Relaxed structures: P63mc Al4SiC4(10-10) on P63mc ZnO(10-10)

1 cell of Al4SiC4(10-10) on 4 of ZnO(10-10), with [1-210] along [1-210]; the film is strained by −1.2% and −3.9% in the plane and +1.1% along its normal. The learned potential PET-MAD placed the film on the substrate, for up to three pairs of terminations. DFT then relaxed up to 6 Å on each side of the interface, with the rest of the substrate held and the rest of the film rigid, and the same atoms of each slab alone.

The interface (64 Al, 64 C, 64 O, 16 Si and 64 Zn atoms), relaxed in r2SCAN+rVV10:
272
Lattice="3.232 0 0 0 20.8074 0 0 0 57.6" pbc="T T F"
O 1.613 3.217 6.676
O 1.613 8.418 6.676
O 1.613 13.62 6.676
O 1.613 18.822 6.676
Zn 1.609 5.027 7
Zn 1.609 10.229 7
Zn 1.609 15.431 7
Zn 1.609 20.633 7
Zn 3.229 2.608 7.478
Zn 3.229 7.809 7.478
Zn 3.229 13.011 7.478
Zn 3.229 18.213 7.478
O 3.225 0.644 7.605
O 3.225 5.846 7.605
O 3.225 11.047 7.605
O 3.225 16.249 7.605
O 3.231 3.235 9.434
O 3.231 8.436 9.434
O 3.231 13.638 9.434
O 3.231 18.84 9.434
Zn 3.231 5.194 9.507
Zn 3.231 10.396 9.507
Zn 3.231 15.598 9.507
Zn 3.231 20.8 9.507
O 1.615 0.644 10.384
Zn 1.615 2.624 10.352
O 1.615 5.846 10.384
Zn 1.615 7.826 10.352
O 1.615 11.048 10.384
Zn 1.615 13.028 10.352
O 1.615 16.25 10.384
Zn 1.615 18.23 10.352
Zn 1.616 0.002 12.238
O 1.616 3.228 12.238
Zn 1.616 5.204 12.238
O 1.616 8.43 12.238
Zn 1.616 10.406 12.238
O 1.616 13.632 12.238
Zn 1.616 15.608 12.238
O 1.616 18.834 12.238
O 0 0.627 13.171
Zn 0 2.603 13.171
O 0 5.829 13.171
Zn 0 7.805 13.171
O 0 11.031 13.171
Zn 0 13.007 13.171
O 0 16.233 13.171
Zn 0 18.209 13.171
Zn 0 0.002 15.037
O 0 3.228 15.037
Zn 0 5.204 15.037
O 0 8.43 15.037
Zn 0 10.406 15.037
O 0 13.632 15.037
Zn 0 15.608 15.037
O 0 18.834 15.037
O 1.616 0.627 15.97
Zn 1.616 2.603 15.97
O 1.616 5.829 15.97
Zn 1.616 7.805 15.97
O 1.616 11.031 15.97
Zn 1.616 13.007 15.97
O 1.616 16.233 15.97
Zn 1.616 18.209 15.97
Zn 1.616 0.002 17.836
O 1.616 3.228 17.836
Zn 1.616 5.204 17.836
O 1.616 8.43 17.836
Zn 1.616 10.406 17.836
O 1.616 13.632 17.836
Zn 1.616 15.608 17.836
O 1.616 18.834 17.836
O 0 0.627 18.769
Zn 0 2.603 18.769
O 0 5.829 18.769
Zn 0 7.805 18.769
O 0 11.031 18.769
Zn 0 13.007 18.769
O 0 16.233 18.769
Zn 0 18.209 18.769
Zn 0 0.002 20.635
O 0 3.228 20.635
Zn 0 5.204 20.635
O 0 8.43 20.635
Zn 0 10.406 20.635
O 0 13.632 20.635
Zn 0 15.608 20.635
O 0 18.834 20.635
O 1.616 0.627 21.568
Zn 1.616 2.603 21.568
O 1.616 5.829 21.568
Zn 1.616 7.805 21.568
O 1.616 11.031 21.568
Zn 1.616 13.007 21.568
O 1.616 16.233 21.568
Zn 1.616 18.209 21.568
O 1.73 3.273 23.382
Zn 1.673 5.201 23.409
O 1.518 8.561 23.365
O 1.729 18.788 23.394
Zn 1.728 20.768 23.393
Zn 1.482 10.529 23.49
Zn 1.642 15.553 23.457
O 1.503 13.56 23.554
O 0.109 0.727 24.176
Zn 3.139 7.815 24.155
Zn 0.108 2.68 24.304
O 0.062 5.875 24.299
Zn 0.107 18.1 24.258
O 0.034 16.12 24.493
O 3.085 11.057 24.604
Zn 3.107 13.066 24.621
O 0.23 19.113 25.887
Zn 0.282 0.298 26.038
O 2.949 8.247 26.022
O 0.273 3.385 26.102
Zn 0.128 5.309 26.161
Zn 2.855 10.179 26.321
Zn 0.107 15.694 26.456
O 2.913 13.541 26.626
O 1.898 0.937 26.935
Zn 1.83 18.848 26.894
Zn 1.328 7.83 26.987
Zn 1.884 2.986 27.216
O 1.765 5.941 27.195
O 1.755 16.484 27.281
O 1.175 9.874 27.555
Zn 1.28 12.893 27.646
Al 1.997 0.559 28.689
C 2.007 19.251 28.797
Al 1.982 5.485 28.948
Al 1.966 17.285 28.898
C 2.026 3.561 29.129
Al 0.683 9.873 29.289
C 0.64 12.034 29.477
C 0.386 1.028 29.661
Al 0.389 19.654 29.786
Si 0.409 2.93 29.869
C 0.45 6.444 29.893
C 0.429 16.598 30.062
Si 0.559 13.604 30.323
C 2.271 9.446 30.361
Al 2.104 7.477 30.538
Al 2.242 11.478 30.587
Al 2.071 15.874 30.98
C 2.166 13.992 31.106
Al 0.438 0.834 31.609
Al 0.462 5.454 31.686
C 0.438 19.54 31.711
C 0.441 3.493 31.785
Al 0.448 17.701 31.841
Al 2.158 9.522 32.46
C 2.056 1.131 32.648
C 2.151 11.575 32.556
Si 2.063 2.964 32.689
C 2.095 6.394 32.697
Al 2.056 19.915 32.692
C 2.079 16.739 32.822
Si 2.134 13.355 32.873
C 0.535 9.198 33.518
Al 0.49 7.314 33.567
Al 0.532 11.211 33.602
C 0.51 13.912 33.734
Al 0.477 15.826 33.727
Al 2.094 0.881 34.584
C 2.095 3.508 34.586
Al 2.095 5.417 34.6
Al 2.094 17.725 34.597
C 2.095 19.576 34.587
Si 0.479 2.971 35.546
C 0.478 6.354 35.548
Al 0.479 9.496 35.528
C 0.478 11.566 35.529
Si 0.479 13.375 35.541
C 0.479 16.758 35.541
C 0.478 1.162 35.558
Al 0.478 19.899 35.56
Al 2.092 7.321 36.492
C 2.096 9.173 36.502
Al 2.094 11.284 36.503
C 2.094 13.912 36.5
Al 2.096 15.821 36.489
Al 0.478 0.881 37.448
C 0.479 3.508 37.45
Al 0.479 5.417 37.464
Al 0.478 17.725 37.461
C 0.478 19.576 37.45
C 2.094 1.162 38.421
Si 2.095 2.971 38.41
C 2.094 6.354 38.411
Al 2.095 9.496 38.392
C 2.094 11.566 38.393
Si 2.095 13.375 38.405
C 2.095 16.758 38.405
Al 2.094 19.899 38.424
Al 0.476 7.321 39.356
C 0.48 9.173 39.366
Al 0.478 11.284 39.367
C 0.478 13.912 39.364
Al 0.48 15.821 39.353
Al 2.094 0.881 40.312
C 2.095 3.508 40.313
Al 2.095 5.417 40.328
Al 2.094 17.725 40.324
C 2.095 19.576 40.314
C 0.478 1.162 41.285
Si 0.479 2.971 41.273
C 0.478 6.354 41.275
Al 0.479 9.496 41.256
C 0.478 11.566 41.257
Si 0.479 13.375 41.269
C 0.479 16.758 41.269
Al 0.478 19.899 41.288
Al 2.092 7.321 42.22
C 2.096 9.173 42.229
Al 2.094 11.284 42.231
C 2.094 13.912 42.228
Al 2.096 15.821 42.216
Al 0.478 0.881 43.175
C 0.479 3.508 43.177
Al 0.479 5.417 43.191
Al 0.478 17.725 43.188
C 0.478 19.576 43.178
C 2.094 1.162 44.149
Si 2.095 2.971 44.137
C 2.094 6.354 44.139
Al 2.095 9.496 44.12
C 2.094 11.566 44.121
Si 2.095 13.375 44.133
C 2.095 16.758 44.133
Al 2.094 19.899 44.151
Al 0.476 7.321 45.084
C 0.48 9.173 45.093
Al 0.478 11.284 45.094
C 0.478 13.912 45.092
Al 0.48 15.821 45.08
Al 2.092 0.848 46.043
C 2.094 3.517 45.995
Al 2.093 5.437 46.016
Al 2.093 17.714 46.057
C 2.092 19.59 46.106
Si 0.478 2.97 46.883
C 0.477 6.348 46.936
C 0.476 1.169 47.04
Al 0.477 9.53 46.996
C 0.476 11.545 47.013
Si 0.477 13.362 46.964
C 0.478 16.785 46.958
Al 0.476 19.915 47.1
C 2.093 13.862 47.849
Al 2.092 7.346 47.884
Al 2.096 15.787 47.913
C 2.094 9.193 47.981
Al 2.092 11.302 48.044
C 0.477 3.543 48.775
Al 0.476 5.47 48.883
Al 0.477 0.976 48.954
Al 0.476 17.77 48.951
C 0.476 19.674 49.12
Si 2.093 2.947 49.526
C 2.091 6.406 49.717
C 2.093 16.777 49.713
Al 2.093 9.397 49.917
Si 2.094 13.392 49.852
C 2.093 1.271 50.001
C 2.092 11.533 50.016
Al 2.092 20.133 49.988
C 0.478 13.985 50.508
Al 0.477 15.823 50.496
Al 0.473 7.3 50.645
Al 0.476 11.079 50.92
C 0.477 9.124 50.955

The strained slab of P63mc Al4SiC4(10-10) alone (64 Al, 64 C and 16 Si atoms), relaxed in r2SCAN+rVV10:
144
Lattice="3.232 0 0 0 20.8074 0 0 0 35.84" pbc="T T F"
Al 2.108 0.837 6.835
C 2.108 19.608 6.754
C 2.108 3.505 7.147
Al 2.108 17.773 7.075
Al 2.108 5.359 7.248
C 0.492 11.689 7.721
C 0.492 1.14 7.8
Al 0.492 9.717 7.759
Al 0.492 19.886 7.8
Si 0.492 2.985 7.915
C 0.492 6.36 8.041
C 0.492 16.804 8.002
Si 0.492 13.361 8.238
C 2.108 9.263 8.631
Al 2.108 7.337 8.802
Al 2.108 11.386 8.779
Al 2.108 15.9 8.839
C 2.108 13.958 8.986
Al 0.492 0.88 9.737
Al 0.492 17.756 9.845
C 0.492 19.601 9.755
C 0.492 3.478 9.892
Al 0.492 5.391 9.855
Al 2.108 9.505 10.66
C 2.108 11.57 10.7
C 2.108 1.143 10.752
Si 2.108 2.957 10.788
C 2.108 6.398 10.799
C 2.108 16.742 10.81
Al 2.108 19.924 10.755
Si 2.108 13.381 10.871
C 0.492 9.188 11.649
Al 0.492 7.31 11.707
Al 0.492 11.252 11.712
Al 0.492 15.85 11.726
C 0.492 13.924 11.759
Al 2.107 0.88 12.664
C 2.109 3.507 12.666
Al 2.108 5.415 12.68
Al 2.107 17.723 12.677
C 2.108 19.575 12.667
C 0.491 1.161 13.638
Si 0.493 2.969 13.626
C 0.492 6.352 13.628
Al 0.493 9.494 13.608
C 0.491 11.565 13.609
Si 0.492 13.373 13.621
C 0.492 16.756 13.621
Al 0.492 19.897 13.64
Al 2.105 7.319 14.572
C 2.109 9.171 14.582
Al 2.107 11.283 14.583
C 2.108 13.911 14.58
Al 2.11 15.819 14.569
Al 0.491 0.88 15.528
C 0.493 3.507 15.53
Al 0.492 5.415 15.544
Al 0.491 17.723 15.541
C 0.492 19.575 15.53
C 2.107 1.161 16.502
Si 2.109 2.969 16.49
C 2.108 6.352 16.491
Al 2.109 9.494 16.472
C 2.107 11.565 16.473
Si 2.108 13.373 16.485
C 2.108 16.756 16.485
Al 2.108 19.897 16.504
Al 0.489 7.319 17.436
C 0.493 9.171 17.446
Al 0.491 11.283 17.447
C 0.491 13.911 17.444
Al 0.494 15.819 17.433
Al 2.107 0.88 18.392
C 2.109 3.507 18.393
Al 2.108 5.415 18.408
Al 2.107 17.723 18.404
C 2.108 19.575 18.394
Al 0.493 9.494 19.336
C 0.491 11.565 19.337
Si 0.492 13.373 19.349
C 0.492 16.756 19.349
C 0.491 1.161 19.365
Si 0.493 2.969 19.353
C 0.492 6.352 19.355
Al 0.492 19.897 19.368
Al 2.105 7.319 20.3
C 2.109 9.171 20.309
Al 2.107 11.283 20.311
C 2.108 13.911 20.308
Al 2.11 15.819 20.297
Al 0.491 0.88 21.256
C 0.493 3.507 21.257
Al 0.492 5.415 21.271
Al 0.491 17.723 21.268
C 0.492 19.575 21.258
C 2.107 1.161 22.229
Si 2.109 2.969 22.217
C 2.108 6.352 22.219
Al 2.109 9.494 22.2
C 2.107 11.565 22.201
Si 2.108 13.373 22.213
C 2.108 16.756 22.213
Al 2.108 19.897 22.232
Al 0.489 7.319 23.164
C 0.493 9.171 23.173
Al 0.491 11.283 23.174
C 0.491 13.911 23.172
Al 0.494 15.819 23.16
Al 2.105 0.847 24.123
C 2.107 3.515 24.075
Al 2.106 5.435 24.096
Al 2.107 17.712 24.138
C 2.106 19.589 24.186
Si 0.491 2.969 24.964
C 0.49 6.346 25.016
Si 0.49 13.361 25.044
C 0.491 16.784 25.038
C 0.489 1.168 25.12
Al 0.49 9.528 25.076
C 0.489 11.543 25.093
Al 0.489 19.914 25.18
C 2.106 13.861 25.929
Al 2.106 7.344 25.964
Al 2.109 15.785 25.993
C 2.107 9.191 26.061
Al 2.105 11.3 26.124
C 0.49 3.542 26.855
Al 0.49 0.974 27.034
Al 0.489 5.469 26.963
Al 0.489 17.768 27.031
C 0.489 19.672 27.2
Si 2.106 2.945 27.606
C 2.104 6.404 27.797
C 2.107 16.775 27.793
Si 2.107 13.391 27.932
Al 2.106 9.396 27.997
C 2.106 1.269 28.081
C 2.105 11.531 28.096
Al 2.105 20.132 28.068
C 0.492 13.983 28.589
Al 0.491 15.821 28.576
Al 0.487 7.298 28.725
C 0.49 9.123 29.035
Al 0.489 11.077 29
